Relaxed structures from a DFT study of the aqueous cleavage of the Si-O bond of Si(OH)F2-OSiH3 (a cluster model of SiO2) by H2O2 (keeping its O-O bond); 3 further explicit waters

They can include metastable forms and fragments. Learned potentials proposed many of the starting structures.

The reactants' complex (2 F, 12 H, 7 O and 2 Si atoms, singlet), relaxed in B3LYP-D4 in a continuum of water:
23
pbc="F F F"
O 1.404 -0.067 -0.975
Si 0.438 0.129 -2.239
F -0.012 1.657 -2.38
F 1.267 -0.173 -3.574
O -0.832 -0.833 -2.26
Si -2.348 -1.324 -1.813
O 1.842 1.814 0.795
O 0.665 2.63 0.945
O -1.259 0.794 0.56
O 1.73 0.312 2.975
O 0.312 -1.362 1.315
H 1.587 0.683 -0.326
H -2.806 -2.279 -2.846
H -3.255 -0.157 -1.763
H -2.282 -1.997 -0.498
H 1.89 1.307 1.664
H -0.083 1.979 0.799
H -0.871 -0.027 0.939
H -2.074 0.951 1.061
H 2.574 -0.065 3.269
H 1.258 -0.425 2.52
H 0.07 -2.299 1.366
H 0.786 -1.248 0.467

The products' complex (2 F, 12 H, 7 O and 2 Si atoms, singlet), relaxed in B3LYP-D4 in a continuum of water:
23
pbc="F F F"
O 1.783 1.194 1.573
Si 2.045 -0.37 1.439
F 3.509 -0.657 2.001
F 1.064 -1.261 2.327
O -1.585 -0.094 0.254
Si -2.274 -1.035 1.431
O 2.745 -0.316 -0.969
O 1.865 -1.039 -0.057
O -1.008 -0.95 -2.234
O 0.9 1.103 -2.159
O -0.189 2.183 0.203
H 1.024 1.645 1.082
H -2.027 -0.346 2.716
H -3.738 -1.164 1.213
H -1.675 -2.391 1.442
H 2.069 0.255 -1.471
H 0.212 0.419 -2.311
H -0.606 -1.833 -2.284
H -1.419 -0.465 -0.651
H 0.533 1.65 -1.432
H -1.742 -0.968 -2.868
H -0.64 2.997 0.472
H -0.847 1.443 0.283

An intermediate (2 F, 12 H, 7 O and 2 Si atoms, singlet), relaxed in B3LYP-D4 in a continuum of water:
23
pbc="F F F"
O 0.205 -1.09 -1.804
Si 0.355 0.566 -1.629
F 1.935 0.553 -2.27
F -0.138 1.508 -2.873
O 0.848 1.256 -0.211
Si 2.273 1.682 0.497
O -1.303 0.662 -0.907
O -2.328 0.138 -1.78
O -0.146 0.043 3.167
O -1.729 -0.625 1.221
O -0.857 -2.745 0.088
H 0.971 -1.512 -2.222
H 2.952 2.75 -0.275
H 3.176 0.511 0.619
H 1.949 2.189 1.851
H -1.558 -0.013 0.398
H -2.812 0.946 -2.026
H 0.049 0.994 3.182
H 0.722 -0.387 3.093
H -1.557 -3.297 -0.296
H -1.094 -0.349 1.967
H -1.434 -1.548 0.879
H -0.477 -2.231 -0.669

An intermediate (2 F, 12 H, 7 O and 2 Si atoms, singlet), relaxed in B3LYP-D4 in a continuum of water:
23
pbc="F F F"
O 1.387 -0.693 -1.009
Si 1.174 0.921 -0.68
F 2.759 1.207 -0.282
F 1.259 1.98 -1.926
O -0.617 0.739 -1.177
Si -1.389 1.377 -2.549
O 1.375 1.492 1.929
O 0.495 1.399 0.788
O -2.041 -0.67 0.299
O 0.027 -2.305 0.828
O 0.773 -0.857 3.065
H 2.307 -0.991 -0.929
H -1.419 2.85 -2.461
H -2.756 0.819 -2.49
H -0.68 0.919 -3.759
H 1.154 0.639 2.405
H -1.415 -1.383 0.588
H -2.286 -0.19 1.107
H -1.229 0.157 -0.524
H 0.56 -1.909 0.102
H 0.071 -3.266 0.714
H -0.007 -0.79 3.638
H 0.496 -1.445 2.324

A reactant or product on its own (2 F, 2 H, 3 O and 1 Si atoms, singlet), relaxed in B3LYP-D4 in a continuum of water:
8
pbc="F F F"
O 1.736 0.996 0.306
O 0.39 0.692 0.769
Si -0.319 -0.328 -0.314
O -1.822 -0.622 0.145
F 0.447 -1.717 -0.366
F -0.204 0.287 -1.776
H 2.276 0.626 1.03
H -2.504 0.067 0.206
